Relaxed structures from a DFT study of CH3N adsorbed on Mo(111)

They can include metastable forms and reference structures, such as a clean host or a free molecule. Learned potentials proposed many of the starting structures, and made any amorphous part.

A slab (CH3Mo84N), relaxed in rev-vdW-DF2 with the first 42 atoms held:
89
Lattice="11.7814 0 0 -5.8907 10.203 0 0 0 25" pbc="T T F"
Mo 9.257 0.486 6
Mo 1.683 1.943 6
Mo 5.891 3.401 6
Mo -1.683 4.859 6
Mo 2.525 6.316 6
Mo 6.732 7.774 6
Mo -0.841 9.231 6
Mo 6.732 0.972 6.909
Mo -0.841 2.429 6.909
Mo 3.366 3.887 6.909
Mo 7.574 5.344 6.909
Mo 0 6.802 6.909
Mo 4.208 8.26 6.909
Mo -3.366 9.717 6.909
Mo 0 0 7.818
Mo 4.208 1.458 7.818
Mo 8.415 2.915 7.818
Mo 0.842 4.373 7.818
Mo 5.049 5.83 7.818
Mo -2.525 7.288 7.818
Mo 1.683 8.745 7.818
Mo 9.257 0.486 8.727
Mo 1.683 1.943 8.727
Mo 5.891 3.401 8.727
Mo -1.683 4.859 8.727
Mo 2.525 6.316 8.727
Mo 6.732 7.774 8.727
Mo -0.841 9.231 8.727
Mo 6.732 0.972 9.636
Mo -0.841 2.429 9.636
Mo 3.366 3.887 9.636
Mo 7.574 5.344 9.636
Mo 0 6.802 9.636
Mo 4.208 8.26 9.636
Mo -3.366 9.717 9.636
Mo 0 0 10.545
Mo 4.208 1.458 10.545
Mo 8.415 2.915 10.545
Mo 0.842 4.373 10.545
Mo 5.049 5.83 10.545
Mo -2.525 7.288 10.545
Mo 1.683 8.745 10.545
Mo 9.255 0.486 11.461
Mo 1.683 1.943 11.483
Mo 5.882 3.397 11.46
Mo -1.673 4.854 11.464
Mo 2.523 6.312 11.464
Mo 6.736 7.779 11.455
Mo -0.848 9.239 11.469
Mo 6.723 0.966 12.403
Mo -0.838 2.42 12.405
Mo 3.365 3.886 12.414
Mo 7.576 5.336 12.386
Mo -0.001 6.793 12.399
Mo 4.2 8.255 12.386
Mo -3.369 9.72 12.406
Mo 4.182 1.466 13.304
Mo 8.405 2.913 13.277
Mo 0.852 4.354 13.3
Mo 5.063 5.847 13.271
Mo -2.521 7.278 13.281
Mo 1.666 8.747 13.287
Mo 5.88 10.195 13.293
Mo 9.226 0.477 14.278
Mo 5.898 3.377 14.275
Mo -1.688 4.854 14.289
Mo 2.496 6.323 14.282
Mo 6.73 7.764 14.266
Mo -0.84 9.227 14.303
Mo 1.642 1.904 14.456
Mo 6.714 0.96 15.04
Mo -0.926 2.405 15.021
Mo 7.576 5.33 15.006
Mo -0.015 6.785 15.034
Mo 4.189 8.259 15.003
Mo -3.375 9.634 15.021
Mo 3.482 4.032 15.071
Mo 4.13 1.457 15.729
Mo 0.828 4.31 15.736
Mo 1.671 8.739 15.744
Mo 5.844 10.154 15.743
Mo 8.402 2.919 15.75
Mo 5.1 5.88 15.754
Mo -2.53 7.27 15.75
N 2.374 2.746 16.285
C 2.035 2.546 17.699
H 1.001 2.902 17.928
H 2.038 1.467 17.954
H 2.738 3.084 18.357

A slab (CH3Mo84N), relaxed in rev-vdW-DF2 with the first 42 atoms held:
89
Lattice="11.7814 0 0 -5.8907 10.203 0 0 0 25" pbc="T T F"
Mo 9.257 0.486 6
Mo 1.683 1.943 6
Mo 5.891 3.401 6
Mo -1.683 4.859 6
Mo 2.525 6.316 6
Mo 6.732 7.774 6
Mo -0.841 9.231 6
Mo 6.732 0.972 6.909
Mo -0.841 2.429 6.909
Mo 3.366 3.887 6.909
Mo 7.574 5.344 6.909
Mo 0 6.802 6.909
Mo 4.208 8.26 6.909
Mo -3.366 9.717 6.909
Mo 0 0 7.818
Mo 4.208 1.458 7.818
Mo 8.415 2.915 7.818
Mo 0.842 4.373 7.818
Mo 5.049 5.83 7.818
Mo -2.525 7.288 7.818
Mo 1.683 8.745 7.818
Mo 9.257 0.486 8.727
Mo 1.683 1.943 8.727
Mo 5.891 3.401 8.727
Mo -1.683 4.859 8.727
Mo 2.525 6.316 8.727
Mo 6.732 7.774 8.727
Mo -0.841 9.231 8.727
Mo 6.732 0.972 9.636
Mo -0.841 2.429 9.636
Mo 3.366 3.887 9.636
Mo 7.574 5.344 9.636
Mo 0 6.802 9.636
Mo 4.208 8.26 9.636
Mo -3.366 9.717 9.636
Mo 0 0 10.545
Mo 4.208 1.458 10.545
Mo 8.415 2.915 10.545
Mo 0.842 4.373 10.545
Mo 5.049 5.83 10.545
Mo -2.525 7.288 10.545
Mo 1.683 8.745 10.545
Mo 9.254 0.478 11.46
Mo 1.69 1.954 11.465
Mo 5.889 3.402 11.465
Mo -1.678 4.86 11.465
Mo 2.527 6.317 11.472
Mo 6.728 7.777 11.453
Mo -0.847 9.226 11.472
Mo 7.577 5.332 12.34
Mo 6.725 0.96 12.397
Mo -0.839 2.43 12.394
Mo 3.374 3.893 12.424
Mo -0.011 6.801 12.422
Mo 4.196 8.248 12.384
Mo -3.361 9.716 12.386
Mo -0.009 0.019 13.275
Mo 4.192 1.46 13.301
Mo 8.418 2.893 13.278
Mo 0.853 4.387 13.313
Mo 5.079 5.828 13.321
Mo -2.556 7.263 13.32
Mo 1.67 8.731 13.301
Mo 6.711 7.809 14.163
Mo 9.244 0.472 14.271
Mo 1.679 1.964 14.277
Mo 5.863 3.4 14.268
Mo -1.668 4.873 14.273
Mo 2.532 6.307 14.286
Mo -0.871 9.209 14.289
Mo 6.707 0.96 15.014
Mo -0.841 2.434 15.017
Mo 7.612 5.214 14.996
Mo 4.209 8.247 15.01
Mo -3.383 9.703 15.012
Mo 3.392 3.916 15.068
Mo -0.04 6.813 15.061
Mo 11.761 0.005 15.724
Mo 4.202 1.445 15.747
Mo 1.663 8.733 15.747
Mo 8.448 2.807 15.751
Mo 0.856 4.366 15.758
Mo 5.299 6.001 15.834
Mo -2.84 7.27 15.833
N 7.238 6.286 16.766
C 7.338 5.862 18.173
H 6.563 5.118 18.44
H 8.314 5.394 18.4
H 7.212 6.731 18.843

A slab (CH3Mo84N), relaxed in rev-vdW-DF2 with the first 42 atoms held:
89
Lattice="11.7814 0 0 -5.8907 10.203 0 0 0 25" pbc="T T F"
Mo 9.257 0.486 6
Mo 1.683 1.943 6
Mo 5.891 3.401 6
Mo -1.683 4.859 6
Mo 2.525 6.316 6
Mo 6.732 7.774 6
Mo -0.841 9.231 6
Mo 6.732 0.972 6.909
Mo -0.841 2.429 6.909
Mo 3.366 3.887 6.909
Mo 7.574 5.344 6.909
Mo 0 6.802 6.909
Mo 4.208 8.26 6.909
Mo -3.366 9.717 6.909
Mo 0 0 7.818
Mo 4.208 1.458 7.818
Mo 8.415 2.915 7.818
Mo 0.842 4.373 7.818
Mo 5.049 5.83 7.818
Mo -2.525 7.288 7.818
Mo 1.683 8.745 7.818
Mo 9.257 0.486 8.727
Mo 1.683 1.943 8.727
Mo 5.891 3.401 8.727
Mo -1.683 4.859 8.727
Mo 2.525 6.316 8.727
Mo 6.732 7.774 8.727
Mo -0.841 9.231 8.727
Mo 6.732 0.972 9.636
Mo -0.841 2.429 9.636
Mo 3.366 3.887 9.636
Mo 7.574 5.344 9.636
Mo 0 6.802 9.636
Mo 4.208 8.26 9.636
Mo -3.366 9.717 9.636
Mo 0 0 10.545
Mo 4.208 1.458 10.545
Mo 8.415 2.915 10.545
Mo 0.842 4.373 10.545
Mo 5.049 5.83 10.545
Mo -2.525 7.288 10.545
Mo 1.683 8.745 10.545
Mo 9.261 0.487 11.465
Mo 1.685 1.943 11.467
Mo 5.892 3.4 11.467
Mo -1.683 4.861 11.467
Mo 2.523 6.315 11.466
Mo 6.731 7.775 11.466
Mo -0.843 9.234 11.464
Mo 6.732 0.971 12.391
Mo -0.839 2.422 12.399
Mo 3.36 3.881 12.4
Mo 7.579 5.344 12.398
Mo -0.007 6.797 12.396
Mo 4.207 8.257 12.392
Mo -3.374 9.728 12.363
Mo 0.021 0.002 13.306
Mo 4.184 1.445 13.306
Mo 8.411 2.916 13.29
Mo 0.835 4.378 13.296
Mo 5.044 5.823 13.292
Mo -2.539 7.313 13.301
Mo 1.683 8.74 13.289
Mo 6.736 7.778 14.227
Mo -0.859 9.225 14.221
Mo 9.255 0.485 14.281
Mo 1.676 1.938 14.306
Mo 5.879 3.399 14.275
Mo -1.69 4.858 14.275
Mo 2.515 6.319 14.279
Mo 6.723 0.952 15.009
Mo -0.85 2.425 15.027
Mo 3.358 3.885 15.03
Mo 7.578 5.348 15.024
Mo -0.018 6.803 15.027
Mo 4.218 8.246 15.014
Mo -3.373 9.721 15.152
Mo 8.407 2.905 15.739
Mo 0.832 4.368 15.745
Mo 5.032 5.823 15.741
Mo 1.686 8.752 15.737
Mo 11.7 0.001 15.765
Mo 4.253 1.507 15.762
Mo -2.536 7.306 15.84
N -3.077 8.902 16.94
C -3.154 9.211 18.352
H 2.378 0.038 18.532
H -2.163 9.108 18.83
H -3.841 8.517 18.87

A slab (CH3Mo84N), relaxed in rev-vdW-DF2 with the first 42 atoms held:
89
Lattice="11.7814 0 0 -5.8907 10.203 0 0 0 25" pbc="T T F"
Mo 9.257 0.486 6
Mo 1.683 1.943 6
Mo 5.891 3.401 6
Mo -1.683 4.859 6
Mo 2.525 6.316 6
Mo 6.732 7.774 6
Mo -0.841 9.231 6
Mo 6.732 0.972 6.909
Mo -0.841 2.429 6.909
Mo 3.366 3.887 6.909
Mo 7.574 5.344 6.909
Mo 0 6.802 6.909
Mo 4.208 8.26 6.909
Mo -3.366 9.717 6.909
Mo 0 0 7.818
Mo 4.208 1.458 7.818
Mo 8.415 2.915 7.818
Mo 0.842 4.373 7.818
Mo 5.049 5.83 7.818
Mo -2.525 7.288 7.818
Mo 1.683 8.745 7.818
Mo 9.257 0.486 8.727
Mo 1.683 1.943 8.727
Mo 5.891 3.401 8.727
Mo -1.683 4.859 8.727
Mo 2.525 6.316 8.727
Mo 6.732 7.774 8.727
Mo -0.841 9.231 8.727
Mo 6.732 0.972 9.636
Mo -0.841 2.429 9.636
Mo 3.366 3.887 9.636
Mo 7.574 5.344 9.636
Mo 0 6.802 9.636
Mo 4.208 8.26 9.636
Mo -3.366 9.717 9.636
Mo 0 0 10.545
Mo 4.208 1.458 10.545
Mo 8.415 2.915 10.545
Mo 0.842 4.373 10.545
Mo 5.049 5.83 10.545
Mo -2.525 7.288 10.545
Mo 1.683 8.745 10.545
Mo 9.258 0.485 11.467
Mo 1.683 1.946 11.468
Mo 5.889 3.4 11.466
Mo -1.684 4.86 11.466
Mo 2.523 6.319 11.464
Mo 6.737 7.775 11.465
Mo -0.84 9.231 11.467
Mo 6.726 0.966 12.401
Mo -0.836 2.429 12.398
Mo 3.359 3.881 12.396
Mo 7.573 5.341 12.392
Mo -0.008 6.812 12.363
Mo 4.208 8.259 12.391
Mo -3.364 9.71 12.399
Mo 11.777 0.001 13.29
Mo 4.201 1.462 13.296
Mo 8.411 2.908 13.292
Mo 0.827 4.398 13.301
Mo 5.05 5.824 13.289
Mo -2.504 7.29 13.305
Mo 1.659 8.733 13.306
Mo -1.678 4.863 14.228
Mo 2.508 6.311 14.22
Mo 9.246 0.484 14.275
Mo 1.676 1.943 14.275
Mo 5.882 3.404 14.28
Mo 6.731 7.773 14.28
Mo -0.848 9.226 14.306
Mo 6.724 0.969 15.03
Mo -0.837 2.432 15.024
Mo 3.348 3.888 15.027
Mo 7.584 5.331 15.014
Mo 4.199 8.24 15.009
Mo -3.374 9.713 15.027
Mo -0.007 6.806 15.152
Mo 4.199 1.453 15.745
Mo 8.398 2.909 15.741
Mo 5.052 5.835 15.737
Mo 5.883 10.193 15.739
Mo 0.832 4.391 15.841
Mo -2.605 7.288 15.765
Mo 1.729 8.796 15.762
N 0.312 5.995 16.94
C 0.279 6.321 18.35
H -0.126 7.332 18.532
H 1.295 6.278 18.784
H -0.346 5.599 18.907

A slab (CH3Mo84N), relaxed in rev-vdW-DF2 with the first 42 atoms held:
89
Lattice="11.7814 0 0 -5.8907 10.203 0 0 0 25" pbc="T T F"
Mo 9.257 0.486 6
Mo 1.683 1.943 6
Mo 5.891 3.401 6
Mo -1.683 4.859 6
Mo 2.525 6.316 6
Mo 6.732 7.774 6
Mo -0.841 9.231 6
Mo 6.732 0.972 6.909
Mo -0.841 2.429 6.909
Mo 3.366 3.887 6.909
Mo 7.574 5.344 6.909
Mo 0 6.802 6.909
Mo 4.208 8.26 6.909
Mo -3.366 9.717 6.909
Mo 0 0 7.818
Mo 4.208 1.458 7.818
Mo 8.415 2.915 7.818
Mo 0.842 4.373 7.818
Mo 5.049 5.83 7.818
Mo -2.525 7.288 7.818
Mo 1.683 8.745 7.818
Mo 9.257 0.486 8.727
Mo 1.683 1.943 8.727
Mo 5.891 3.401 8.727
Mo -1.683 4.859 8.727
Mo 2.525 6.316 8.727
Mo 6.732 7.774 8.727
Mo -0.841 9.231 8.727
Mo 6.732 0.972 9.636
Mo -0.841 2.429 9.636
Mo 3.366 3.887 9.636
Mo 7.574 5.344 9.636
Mo 0 6.802 9.636
Mo 4.208 8.26 9.636
Mo -3.366 9.717 9.636
Mo 0 0 10.545
Mo 4.208 1.458 10.545
Mo 8.415 2.915 10.545
Mo 0.842 4.373 10.545
Mo 5.049 5.83 10.545
Mo -2.525 7.288 10.545
Mo 1.683 8.745 10.545
Mo 9.256 0.487 11.466
Mo 1.681 1.947 11.464
Mo 5.895 3.403 11.465
Mo -1.681 4.858 11.467
Mo 2.526 6.315 11.467
Mo 6.732 7.776 11.468
Mo -0.843 9.23 11.466
Mo 6.731 0.969 12.392
Mo -0.849 2.44 12.363
Mo 3.366 3.886 12.391
Mo 7.576 5.337 12.399
Mo -0.006 6.796 12.401
Mo 4.213 8.26 12.398
Mo -3.374 9.712 12.396
Mo -0.014 0.025 13.301
Mo 4.208 1.452 13.289
Mo 8.436 2.917 13.305
Mo 0.818 4.36 13.306
Mo 5.045 5.831 13.29
Mo -2.531 7.293 13.296
Mo 1.679 8.738 13.292
Mo 9.262 0.49 14.228
Mo 1.667 1.938 14.22
Mo 5.89 3.4 14.28
Mo -1.689 4.853 14.306
Mo 2.513 6.315 14.275
Mo 6.725 7.773 14.275
Mo -0.85 9.234 14.28
Mo 6.743 0.959 15.014
Mo 3.357 3.868 15.009
Mo 7.566 5.34 15.027
Mo -0.008 6.8 15.03
Mo 4.212 8.263 15.024
Mo -3.384 9.719 15.027
Mo -0.848 2.433 15.152
Mo 4.21 1.463 15.737
Mo 5.041 5.821 15.739
Mo -2.534 7.284 15.745
Mo 1.666 8.739 15.741
Mo -0.01 0.019 15.841
Mo 8.335 2.916 15.765
Mo 0.887 4.423 15.762
N -0.527 1.624 16.939
C -0.555 1.953 18.349
H -0.953 2.967 18.53
H 0.462 1.905 18.781
H 10.599 1.236 18.909
